Relaxed surfaces of Th4Rh4PbSn (P4/m)

Miller indices refer to the conventional cell with roughly a = 7.8 Å, c = 3.7 Å. A slab's termination, or an adsorbate's site, needn't be the most stable one. Unless it was free, the lattice is the bulk crystal's, which may come from another functional.

A (201) slab with N added as an adsorbate (1 N, 3 Pb, 12 Rh, 3 Sn and 12 Th atoms), relaxed in r2SCAN with the first 16 atoms held:
31
Lattice="7.8197 0 0 0 10.869 0 0 0 22.5479" pbc="T T F"
Th 6.504 9.678 7.023
Rh 6.617 1.884 7.06
Th 5.186 4.182 7.055
Pb 0.049 6.373 7.098
Rh 5.052 7.438 7.068
Sn 3.902 0.925 7.162
Th 2.607 8.767 7.718
Rh 1.105 0.235 7.837
Th 1.364 3.258 7.766
Rh 2.956 5.578 7.899
Rh 6.83 4.463 9.261
Rh 4.871 9.922 9.256
Th 6.369 1.485 9.71
Th 5.321 6.88 9.724
Sn 3.91 3.741 10.024
Pb 0 9.175 10.024
Th 1.438 5.999 10.333
Th 2.504 0.586 10.37
Rh 1.051 3.054 10.71
Rh 2.914 8.369 10.754
Rh 5.001 1.986 12.177
Th 6.404 4.255 12.298
Rh 6.631 6.837 12.258
Th 5.249 9.635 12.455
Sn 3.841 6.567 12.806
Pb 7.797 1.225 12.907
Rh 2.755 0.402 12.995
Th 2.617 3.323 13.021
Rh 1.284 5.553 13.018
Th 1.199 8.775 13.157
N 6.932 8.712 13.464

A (201) slab with N added as an adsorbate (1 N, 3 Pb, 12 Rh, 3 Sn and 12 Th atoms), relaxed in r2SCAN with the first 16 atoms held:
31
Lattice="7.8197 0 0 0 10.869 0 0 0 22.5479" pbc="T T F"
Th 6.504 9.678 7.023
Rh 6.617 1.884 7.06
Th 5.186 4.182 7.055
Pb 0.049 6.373 7.098
Rh 5.052 7.438 7.068
Sn 3.902 0.925 7.162
Th 2.607 8.767 7.718
Rh 1.105 0.235 7.837
Th 1.364 3.258 7.766
Rh 2.956 5.578 7.899
Rh 6.83 4.463 9.261
Rh 4.871 9.922 9.256
Th 6.369 1.485 9.71
Th 5.321 6.88 9.724
Sn 3.91 3.741 10.024
Pb 0 9.175 10.024
Th 2.498 0.617 10.318
Th 1.459 5.98 10.36
Rh 1.036 2.964 10.734
Rh 2.87 8.517 10.691
Rh 4.858 1.541 12.034
Rh 6.586 7.284 12.19
Th 5.217 9.583 12.313
Th 6.375 4.227 12.424
Pb 7.79 1.07 12.908
Rh 1.187 5.818 12.936
Th 1.324 8.646 13.04
Rh 2.671 10.79 13.02
Th 2.781 3.358 13.101
Sn 3.971 6.557 13.133
N 4.552 4.501 13.618

A (201) slab with N added as an adsorbate (1 N, 3 Pb, 12 Rh, 3 Sn and 12 Th atoms), relaxed in r2SCAN with the first 16 atoms held:
31
Lattice="7.8197 0 0 0 10.869 0 0 0 22.5479" pbc="T T F"
Th 6.504 9.678 7.023
Rh 6.617 1.884 7.06
Th 5.186 4.182 7.055
Pb 0.049 6.373 7.098
Rh 5.052 7.438 7.068
Sn 3.902 0.925 7.162
Th 2.607 8.767 7.718
Rh 1.105 0.235 7.837
Th 1.364 3.258 7.766
Rh 2.956 5.578 7.899
Rh 6.83 4.463 9.261
Rh 4.871 9.922 9.256
Th 6.369 1.485 9.71
Th 5.321 6.88 9.724
Sn 3.91 3.741 10.024
Pb 0 9.175 10.024
Th 1.459 6.023 10.348
Th 2.485 0.583 10.357
Rh 1.084 3.11 10.681
Rh 2.941 8.358 10.782
Rh 5.037 1.934 12.163
Rh 6.695 6.841 12.187
Th 6.431 4.239 12.279
Th 5.286 9.67 12.47
Rh 2.718 0.354 12.935
Sn 3.887 6.57 12.851
Th 2.632 3.302 13.015
Rh 1.314 5.495 13.04
Th 1.129 8.815 13.129
Pb 7.723 1.23 13.245
N 7.124 9.846 13.631

A (201) slab (3 Pb, 12 Rh, 3 Sn and 12 Th atoms), relaxed in r2SCAN with the first 16 atoms held:
30
Lattice="7.8197 0 0 0 10.869 0 0 0 22.5479" pbc="T T F"
Th 6.504 9.678 7.023
Rh 6.617 1.884 7.06
Th 5.186 4.182 7.055
Pb 0.049 6.373 7.098
Rh 5.052 7.438 7.068
Sn 3.902 0.925 7.162
Th 2.607 8.767 7.718
Rh 1.105 0.235 7.837
Th 1.364 3.258 7.766
Rh 2.956 5.578 7.899
Rh 6.83 4.463 9.261
Rh 4.871 9.922 9.256
Th 6.369 1.485 9.71
Th 5.321 6.88 9.724
Sn 3.91 3.741 10.024
Pb 0 9.175 10.024
Th 2.498 0.603 10.325
Th 1.452 5.998 10.337
Rh 0.989 3.02 10.786
Rh 2.948 8.435 10.794
Rh 4.862 1.91 12.151
Rh 6.705 7.24 12.207
Th 6.461 4.225 12.285
Th 5.211 9.591 12.329
Sn 3.916 6.566 12.884
Rh 2.765 0.047 12.98
Pb 7.766 1.124 12.966
Th 2.629 3.308 12.993
Rh 1.205 5.61 12.986
Th 1.313 8.685 13.023
